Relaxed surfaces of TiSi39C40 (Cm)

Miller indices refer to the conventional cell with roughly a = 5.3 Å, b = 15.4 Å, c = 20.2 Å, beta = 90.0°. A slab's termination, or an adsorbate's site, needn't be the most stable one. Unless it was free, the lattice is the bulk crystal's, which may come from another functional.

A (010) slab (80 C, 78 Si and 2 Ti atoms), relaxed in r2SCAN with the first 64 atoms held:
160
Lattice="5.344 0 0 -0.0006 20.174 0 0 0 28.5923" pbc="T T F"
Si 2.669 -0.002 11.949
C 4.438 0.631 11.993
Si 4.451 2.531 11.982
C 2.675 3.17 11.972
Si 2.673 5.058 11.977
C 0.892 5.684 11.98
Si 0.891 7.572 11.98
C 4.452 8.191 11.982
Si 4.452 10.087 11.981
C 0.89 10.714 11.98
Si 0.891 12.604 11.98
C 2.672 13.228 11.979
Si 2.672 15.118 11.978
C 4.452 15.744 11.982
Si 4.452 17.639 11.981
C 2.672 18.273 11.974
C 1.736 0.67 13.401
Si 0.004 -0.001 13.507
Si 1.772 2.538 13.498
C 5.342 3.176 13.518
Si -0.001 5.06 13.521
C 3.56 5.676 13.525
Si 3.561 7.568 13.525
C 1.781 8.192 13.524
Si 1.781 10.087 13.524
C 3.562 10.716 13.524
Si 3.562 12.606 13.524
C 0 13.228 13.523
Si 0.001 15.117 13.522
C 1.78 15.74 13.517
Si 1.78 17.637 13.515
C 0.001 18.273 13.521
Ti 2.67 0.052 15.067
C 4.581 0.67 15.067
Si 4.48 2.54 15.067
C 2.672 3.131 15.067
Si 2.671 5.043 15.067
C 0.892 5.676 15.067
Si 0.892 7.568 15.067
C 4.453 8.19 15.067
Si 4.453 10.087 15.067
C 0.89 10.716 15.067
Si 0.891 12.607 15.067
C 2.672 13.233 15.067
Si 2.673 15.127 15.067
C 4.462 15.74 15.067
Si 4.462 17.638 15.067
C 2.673 18.206 15.067
Si 0.004 -0.001 16.627
Si 1.772 2.538 16.637
C 5.342 3.176 16.616
Si -0.001 5.06 16.613
C 3.56 5.676 16.609
Si 3.561 7.568 16.609
C 1.781 8.192 16.61
Si 1.781 10.087 16.61
C 3.562 10.716 16.61
Si 3.562 12.606 16.61
C 0 13.228 16.611
Si 0.001 15.117 16.612
C 1.78 15.74 16.618
Si 1.78 17.637 16.619
C 0.001 18.273 16.613
C 1.736 0.67 16.733
Ti 5.282 0.155 7.131
C 0.007 3.13 7.35
C 1.827 0.684 7.356
C 3.577 5.675 7.364
C 1.839 8.247 7.436
C 3.56 10.764 7.352
C 5.333 13.27 7.373
C 1.719 15.846 7.432
C 0.007 18.43 7.398
Si 1.625 2.415 7.615
Si 5.15 4.889 7.591
Si 3.405 7.427 7.589
Si 1.988 9.988 7.615
Si 3.752 12.503 7.603
Si 0.159 15.017 7.6
Si 1.562 17.591 7.615
Si 2.663 5.044 8.848
Si 4.455 10.091 8.831
Si 0.901 12.615 8.842
Si 4.449 17.707 8.847
Si 2.671 0.016 8.852
C 4.433 0.643 8.948
Si 4.451 2.501 8.883
C 2.692 3.173 8.906
C 0.897 5.678 8.867
Si 0.886 7.567 8.861
C 4.475 8.202 8.878
C 0.877 10.731 8.887
C 2.659 13.271 8.876
Si 2.673 15.159 8.862
C 4.427 15.799 8.877
C 2.676 18.306 8.895
Si 5.343 0 10.436
C 1.78 0.628 10.418
C 5.341 3.157 10.444
C 3.55 5.674 10.433
C 1.771 8.183 10.443
C 3.573 10.707 10.431
Si 3.575 12.603 10.448
C 0.013 13.229 10.433
Si 0.007 15.126 10.449
C 1.787 15.749 10.447
C 5.334 18.275 10.443
Si 1.775 2.516 10.46
Si 5.332 5.044 10.454
Si 3.553 7.562 10.452
Si 1.787 10.082 10.451
Si 1.77 17.646 10.451
Si 4.448 2.525 18.147
Si 2.662 5.048 18.145
Si 0.88 7.563 18.138
C 4.444 8.189 18.14
Si 4.459 10.083 18.136
Si 0.904 12.599 18.139
Si 2.683 15.116 18.141
C 4.462 15.747 18.144
Si 4.447 17.645 18.147
C 4.452 0.623 18.168
C 2.667 3.16 18.169
C 0.879 5.675 18.156
C 0.9 10.709 18.155
C 2.687 13.225 18.156
C 2.662 18.27 18.161
Si 2.672 20.172 18.189
C 1.762 0.648 19.748
C 0.02 3.179 19.704
Si 5.337 5.056 19.747
C 3.577 5.708 19.711
Si 3.558 7.585 19.721
C 1.8 8.212 19.706
C 3.548 10.731 19.697
Si 3.574 12.608 19.744
C 5.334 13.258 19.708
Si 0.007 15.137 19.719
C 1.762 15.774 19.715
Si 1.778 17.665 19.748
C 0.016 18.298 19.715
Si 0 0.021 19.759
Si 1.785 2.537 19.773
Si 1.781 10.094 19.755
Si 4.269 2.451 21.001
Si 2.486 4.945 20.992
Si 0.726 7.447 20.999
Si 4.654 9.996 20.976
Si 1.081 12.494 20.987
Si 2.838 14.994 20.995
Si 4.268 17.545 21.004
Si 2.845 20.091 21.049
C 4.427 0.72 21.2
C 2.685 3.213 21.247
C 0.902 5.705 21.221
C 4.501 8.26 21.152
C 0.887 10.76 21.238
C 2.665 13.253 21.219
C 4.405 15.807 21.155
C 2.698 18.354 21.198

A (010) slab (80 C, 78 Si and 2 Ti atoms), relaxed in r2SCAN:
160
Lattice="5.344 0 0 -0.0006 20.174 0 0 0 28.6541" pbc="T T F"
C 0.016 3.256 7.337
C 1.719 0.733 7.377
C 3.567 5.726 7.396
C 3.555 10.759 7.39
C 5.337 13.247 7.407
C 0.031 18.343 7.408
C 1.818 8.267 7.478
C 1.737 15.796 7.468
Si 0.148 20.088 7.507
Si 1.583 2.469 7.587
Si 5.157 4.978 7.62
Si 3.391 7.465 7.627
Si 3.752 12.493 7.64
Si 0.168 14.988 7.628
Si 1.599 17.533 7.609
Si 1.975 10.002 7.655
C 4.368 0.698 8.691
Si 2.659 0.024 8.799
Si 4.437 2.556 8.779
C 2.68 3.198 8.888
Si 2.658 5.071 8.865
C 0.897 5.716 8.918
Si 0.88 7.592 8.913
C 4.466 8.218 8.925
Si 4.449 10.098 8.875
C 0.872 10.735 8.936
Si 0.901 12.61 8.887
C 2.663 13.256 8.92
Si 2.682 15.133 8.906
C 4.436 15.77 8.905
Si 4.454 17.663 8.866
C 2.691 18.3 8.889
Ti 5.335 0.075 10.41
C 1.924 0.656 10.445
C 5.333 3.111 10.437
Si 1.808 2.532 10.461
Si 5.328 5.03 10.475
C 3.547 5.666 10.464
Si 3.551 7.56 10.49
C 1.771 8.19 10.492
Si 1.785 10.085 10.497
C 3.57 10.713 10.473
Si 3.577 12.604 10.49
C 0.016 13.233 10.473
Si 0.016 15.127 10.488
C 1.803 15.747 10.481
Si 1.787 17.648 10.473
C 5.337 18.218 10.462
Si 2.687 0.001 12.013
Si 4.451 2.53 12.019
C 2.673 3.167 12.01
Si 2.668 5.051 12.01
C 0.883 5.667 12.01
Si 0.885 7.562 12.019
C 4.452 8.189 12.017
Si 4.452 10.086 12.012
C 0.887 10.719 12.023
Si 0.893 12.609 12.016
C 2.675 13.233 12.017
Si 2.678 15.125 12.019
C 4.456 15.746 12.019
Si 4.46 17.647 12.015
C 2.68 18.277 12.011
C 4.429 0.66 12.113
C 1.782 0.627 13.542
Si 0.011 -0.002 13.58
Si 1.782 2.524 13.552
C 0.003 3.161 13.559
Si 5.339 5.047 13.558
C 3.557 5.675 13.557
Si 3.557 7.563 13.556
C 1.777 8.186 13.561
Si 1.781 10.083 13.56
C 3.563 10.713 13.557
Si 3.568 12.603 13.557
C 0.004 13.231 13.56
Si 0.006 15.121 13.558
C 1.785 15.747 13.56
Si 1.785 17.643 13.555
C 0.006 18.274 13.562
Si 2.683 -0.002 15.074
C 4.454 0.627 15.112
Si 4.454 2.524 15.102
C 2.675 3.161 15.095
Si 2.667 5.047 15.096
C 0.885 5.675 15.097
Si 0.885 7.563 15.098
C 4.449 8.186 15.093
Si 4.453 10.083 15.094
C 0.891 10.713 15.097
Si 0.896 12.603 15.097
C 2.676 13.231 15.094
Si 2.678 15.121 15.096
C 4.457 15.747 15.094
Si 4.457 17.643 15.1
C 2.678 18.274 15.092
C 1.757 0.66 16.541
Si 0.015 0.001 16.641
Si 1.779 2.53 16.635
C 0.001 3.167 16.644
Si 5.34 5.051 16.644
C 3.555 5.667 16.644
Si 3.557 7.562 16.635
C 1.78 8.189 16.637
Si 1.78 10.086 16.642
C 3.559 10.719 16.631
Si 3.565 12.609 16.638
C 0.003 13.233 16.637
Si 0.006 15.125 16.635
C 1.784 15.746 16.635
Si 1.788 17.647 16.639
C 0.008 18.277 16.643
Ti 2.663 0.075 18.244
C 4.596 0.656 18.209
Si 4.48 2.532 18.194
C 2.661 3.111 18.218
Si 2.656 5.03 18.179
C 0.875 5.666 18.19
Si 0.879 7.56 18.164
C 4.443 8.19 18.162
Si 4.457 10.085 18.158
C 0.898 10.713 18.181
Si 0.905 12.604 18.164
C 2.688 13.233 18.181
Si 2.688 15.127 18.167
C 4.475 15.747 18.173
Si 4.459 17.648 18.181
C 2.665 18.218 18.193
C 3.569 5.716 19.736
Si 3.552 7.592 19.741
C 1.794 8.218 19.729
C 3.544 10.735 19.718
C 5.335 13.256 19.735
Si 0.011 15.133 19.748
C 1.764 15.77 19.749
C 0.008 3.198 19.766
Si 5.33 5.071 19.789
Si 1.777 10.098 19.779
Si 3.573 12.61 19.767
Si 1.782 17.663 19.788
C 0.019 18.3 19.766
Si 5.331 0.024 19.855
Si 1.765 2.556 19.875
C 1.696 0.698 19.963
Si 2.485 4.978 21.035
Si 0.719 7.465 21.027
Si 4.647 10.002 20.999
Si 1.08 12.493 21.014
Si 2.84 14.988 21.026
Si 4.271 17.533 21.045
Si 4.255 2.469 21.067
Si 2.82 20.088 21.147
C 4.49 8.267 21.176
C 2.665 13.247 21.248
C 4.409 15.796 21.187
C 2.703 18.343 21.246
C 4.391 0.733 21.277
C 2.688 3.256 21.317
C 0.895 5.726 21.259
C 0.883 10.759 21.264

A (010) slab (40 C, 39 Si and 1 Ti atoms), relaxed in RPBE with the first 16 atoms held:
80
Lattice="5.3998 0 0 -0.0006 20.3808 0 0 0 20.9397" pbc="T T F"
Si 2.696 -0.002 10.438
C 4.484 0.637 10.483
Si 4.498 2.556 10.472
C 2.703 3.202 10.462
Si 2.701 5.11 10.467
C 0.901 5.742 10.471
Si 0.9 7.65 10.47
C 4.499 8.276 10.472
Si 4.499 10.191 10.471
C 0.9 10.824 10.471
Si 0.9 12.734 10.47
C 2.701 13.364 10.47
Si 2.7 15.274 10.468
C 4.499 15.905 10.472
Si 4.498 17.82 10.471
C 2.699 18.46 10.464
C 2.71 3.249 7.329
C 0.901 10.877 7.332
C 4.471 0.734 7.4
C 0.915 5.768 7.351
C 4.554 8.353 7.422
C 2.689 13.394 7.351
C 4.443 15.978 7.422
C 2.718 18.551 7.387
Si 4.307 2.481 7.609
Si 2.512 4.996 7.61
Si 0.735 7.526 7.598
Si 4.712 10.104 7.623
Si 1.093 12.627 7.612
Si 2.864 15.153 7.604
Si 4.3 17.733 7.603
Si 2.874 20.304 7.564
Si 1.815 2.572 8.841
Si 5.387 0.035 8.875
C 1.773 0.664 8.87
C 0.03 3.223 8.906
Si 0.012 5.121 8.863
C 3.629 5.778 8.895
Si 3.611 7.675 8.881
C 1.83 8.309 8.898
Si 1.787 10.212 8.853
C 3.575 10.852 8.903
Si 3.592 12.751 8.863
C 5.374 13.404 8.894
Si 5.389 15.303 8.885
C 1.765 15.944 8.891
Si 1.802 17.858 8.869
C 0.019 18.494 8.897
C 1.777 0.651 11.952
Si 1.813 2.534 12.03
C 0.036 3.218 12.025
C 1.835 8.299 12.05
C 3.578 10.85 12.044
C 1.764 15.967 12.045
C 0.011 18.499 12.031
Si 5.394 0.024 12.055
Si 0.013 5.112 12.073
C 3.624 5.749 12.062
Si 3.613 7.658 12.066
Si 1.79 10.208 12.09
Si 3.593 12.755 12.081
C 5.373 13.415 12.051
Si 5.388 15.322 12.067
Si 1.806 17.899 12.076
Si 4.339 2.442 13.313
Si 2.506 4.938 13.339
Si 0.747 7.505 13.345
Si 4.72 10.096 13.316
Si 1.093 12.633 13.327
Si 2.86 15.173 13.331
Si 4.266 17.772 13.314
C 4.569 8.339 13.519
C 4.432 16.013 13.524
C 4.543 0.693 13.574
C 2.707 3.161 13.604
C 0.922 5.738 13.597
C 0.903 10.88 13.609
C 2.687 13.409 13.587
C 2.702 18.627 13.554
Ti 2.642 0.164 13.795

A (010) slab with C added as an adsorbate (41 C, 39 Si and 1 Ti atoms), relaxed in RPBE with the first 48 atoms held:
81
Lattice="5.3998 0 0 -0.0006 20.3808 0 0 0 20.9397" pbc="T T F"
Ti 2.642 0.164 5.895
C 4.543 0.693 6.116
C 2.707 3.161 6.086
C 0.922 5.738 6.093
C 0.903 10.88 6.081
C 2.687 13.409 6.103
C 2.702 18.627 6.136
C 4.569 8.339 6.17
C 4.432 16.013 6.166
Si 0.747 7.505 6.345
Si 4.339 2.442 6.377
Si 2.506 4.938 6.351
Si 4.72 10.096 6.374
Si 1.093 12.633 6.362
Si 2.86 15.173 6.359
Si 4.266 17.772 6.376
Si 5.394 0.024 7.634
Si 0.013 5.112 7.617
C 3.624 5.749 7.628
Si 3.613 7.658 7.624
C 1.835 8.299 7.64
Si 1.79 10.208 7.599
C 3.578 10.85 7.646
Si 3.593 12.755 7.609
C 5.373 13.415 7.639
Si 5.388 15.322 7.622
C 1.764 15.967 7.644
Si 1.806 17.899 7.613
C 1.777 0.651 7.738
Si 1.813 2.534 7.66
C 0.036 3.218 7.665
C 0.011 18.499 7.659
C 4.484 0.637 9.206
Si 4.498 2.556 9.217
C 2.703 3.202 9.228
Si 2.701 5.11 9.222
C 0.901 5.742 9.219
Si 0.9 7.65 9.219
C 4.499 8.276 9.218
Si 4.499 10.191 9.218
C 0.9 10.824 9.219
Si 0.9 12.734 9.219
C 2.701 13.364 9.22
Si 2.7 15.274 9.222
C 4.499 15.905 9.218
Si 4.498 17.82 9.219
C 2.699 18.46 9.225
Si 2.696 -0.002 9.252
Si 5.357 5.09 10.717
Si 5.388 0.035 10.815
C 1.774 0.673 10.825
C 0.015 3.212 10.792
C 3.608 5.767 10.765
Si 3.629 7.677 10.816
C 1.836 8.303 10.762
Si 1.79 10.205 10.815
C 3.574 10.849 10.781
Si 3.593 12.746 10.825
C 5.377 13.395 10.799
Si 5.389 15.297 10.806
C 1.765 15.94 10.799
Si 1.801 17.853 10.82
C 0.019 18.493 10.793
Si 1.82 2.587 10.865
Si 4.287 2.462 12.104
Si 4.684 10.107 12.091
Si 1.097 12.611 12.082
Si 2.863 15.146 12.086
Si 4.298 17.728 12.085
Si 2.873 20.295 12.126
Si 2.671 5.03 12.229
C 0.867 5.759 12.164
C 4.472 0.717 12.294
Si 0.849 7.737 12.262
C 4.55 8.354 12.287
C 0.898 10.855 12.347
C 2.69 13.386 12.34
C 4.442 15.973 12.267
C 2.715 18.543 12.302
C 2.7 3.243 12.405
C 1.693 6.327 13.124

A (010) slab with C added as an adsorbate (41 C, 39 Si and 1 Ti atoms), relaxed in RPBE with the first 48 atoms held:
81
Lattice="5.3998 0 0 -0.0006 20.3808 0 0 0 20.9397" pbc="T T F"
C 2.71 3.249 6.079
C 0.915 5.768 6.101
C 0.901 10.877 6.082
C 2.689 13.394 6.101
C 2.718 18.551 6.137
C 4.471 0.734 6.15
C 4.554 8.353 6.172
C 4.443 15.978 6.172
Si 0.735 7.526 6.348
Si 2.874 20.304 6.314
Si 4.307 2.481 6.359
Si 2.512 4.996 6.36
Si 4.712 10.104 6.373
Si 1.093 12.627 6.362
Si 2.864 15.153 6.354
Si 4.3 17.733 6.353
Si 5.387 0.035 7.625
C 1.773 0.664 7.62
Si 1.815 2.572 7.591
Si 0.012 5.121 7.613
C 3.629 5.778 7.645
Si 3.611 7.675 7.631
C 1.83 8.309 7.648
Si 1.787 10.212 7.603
Si 3.592 12.751 7.613
C 5.374 13.404 7.644
Si 5.389 15.303 7.635
C 1.765 15.944 7.641
Si 1.802 17.858 7.619
C 0.019 18.494 7.647
C 0.03 3.223 7.656
C 3.575 10.852 7.653
Si 2.696 -0.002 9.188
C 4.484 0.637 9.233
Si 4.498 2.556 9.222
C 2.703 3.202 9.212
Si 2.701 5.11 9.217
C 0.901 5.742 9.221
Si 0.9 7.65 9.22
C 4.499 8.276 9.222
Si 4.499 10.191 9.221
C 0.9 10.824 9.221
Si 0.9 12.734 9.22
C 2.701 13.364 9.22
Si 2.7 15.274 9.218
C 4.499 15.905 9.222
Si 4.498 17.82 9.221
C 2.699 18.46 9.214
C 1.777 0.646 10.705
Si 3.649 12.724 10.718
Si 5.394 0.018 10.804
Si 1.813 2.53 10.781
C 0.035 3.214 10.777
Si 0.014 5.108 10.823
C 3.624 5.748 10.81
Si 3.613 7.658 10.815
C 1.835 8.308 10.805
C 3.593 10.84 10.802
C 5.396 13.403 10.769
Si 5.371 15.325 10.823
C 1.761 15.957 10.762
Si 1.803 17.889 10.81
C 0.011 18.494 10.777
Si 1.785 10.224 10.855
Si 4.337 2.432 12.063
Si 2.51 4.933 12.087
Si 0.75 7.497 12.094
Si 4.738 10.078 12.089
Si 4.29 17.774 12.09
Si 0.931 12.666 12.228
C 2.736 13.393 12.163
Si 2.755 15.369 12.242
C 4.539 0.682 12.323
C 0.926 5.731 12.344
C 4.569 8.323 12.274
C 4.441 16.013 12.293
C 2.698 18.598 12.301
C 2.709 3.158 12.354
C 0.912 10.874 12.404
Ti 2.64 0.14 12.543
C 1.911 13.964 13.122

A (010) slab with C added as an adsorbate (41 C, 39 Si and 1 Ti atoms), relaxed in RPBE with the first 48 atoms held:
81
Lattice="5.3998 0 0 -0.0006 20.3808 0 0 0 20.9397" pbc="T T F"
C 2.71 3.249 6.079
C 0.915 5.768 6.101
C 0.901 10.877 6.082
C 2.689 13.394 6.101
C 2.718 18.551 6.137
C 4.471 0.734 6.15
C 4.554 8.353 6.172
C 4.443 15.978 6.172
Si 0.735 7.526 6.348
Si 2.874 20.304 6.314
Si 4.307 2.481 6.359
Si 2.512 4.996 6.36
Si 4.712 10.104 6.373
Si 1.093 12.627 6.362
Si 2.864 15.153 6.354
Si 4.3 17.733 6.353
Si 5.387 0.035 7.625
C 1.773 0.664 7.62
Si 1.815 2.572 7.591
Si 0.012 5.121 7.613
C 3.629 5.778 7.645
Si 3.611 7.675 7.631
C 1.83 8.309 7.648
Si 1.787 10.212 7.603
Si 3.592 12.751 7.613
C 5.374 13.404 7.644
Si 5.389 15.303 7.635
C 1.765 15.944 7.641
Si 1.802 17.858 7.619
C 0.019 18.494 7.647
C 0.03 3.223 7.656
C 3.575 10.852 7.653
Si 2.696 -0.002 9.188
C 4.484 0.637 9.233
Si 4.498 2.556 9.222
C 2.703 3.202 9.212
Si 2.701 5.11 9.217
C 0.901 5.742 9.221
Si 0.9 7.65 9.22
C 4.499 8.276 9.222
Si 4.499 10.191 9.221
C 0.9 10.824 9.221
Si 0.9 12.734 9.22
C 2.701 13.364 9.22
Si 2.7 15.274 9.218
C 4.499 15.905 9.222
Si 4.498 17.82 9.221
C 2.699 18.46 9.214
C 1.757 0.634 10.694
Si 1.75 2.501 10.681
Si 5.367 0.023 10.827
C 0.01 3.209 10.767
Si 0.041 5.124 10.838
C 3.641 5.756 10.769
Si 3.613 7.662 10.801
C 1.827 8.297 10.802
Si 1.787 10.204 10.839
C 3.573 10.85 10.791
Si 3.591 12.751 10.829
C 5.372 13.41 10.8
Si 5.388 15.313 10.815
C 1.764 15.963 10.795
Si 1.802 17.891 10.812
C 0.009 18.495 10.785
Si 0.74 7.514 12.122
Si 4.708 10.093 12.067
Si 1.089 12.625 12.078
Si 2.859 15.163 12.081
Si 4.281 17.75 12.062
Si 4.511 2.471 12.24
C 2.64 3.162 12.161
Si 2.623 5.132 12.219
C 4.55 8.339 12.263
C 2.683 13.403 12.336
C 4.437 15.995 12.278
C 2.713 18.598 12.288
C 4.573 0.673 12.402
C 0.938 5.756 12.379
C 0.896 10.874 12.358
Ti 2.655 0.114 12.525
C 3.472 3.741 13.117
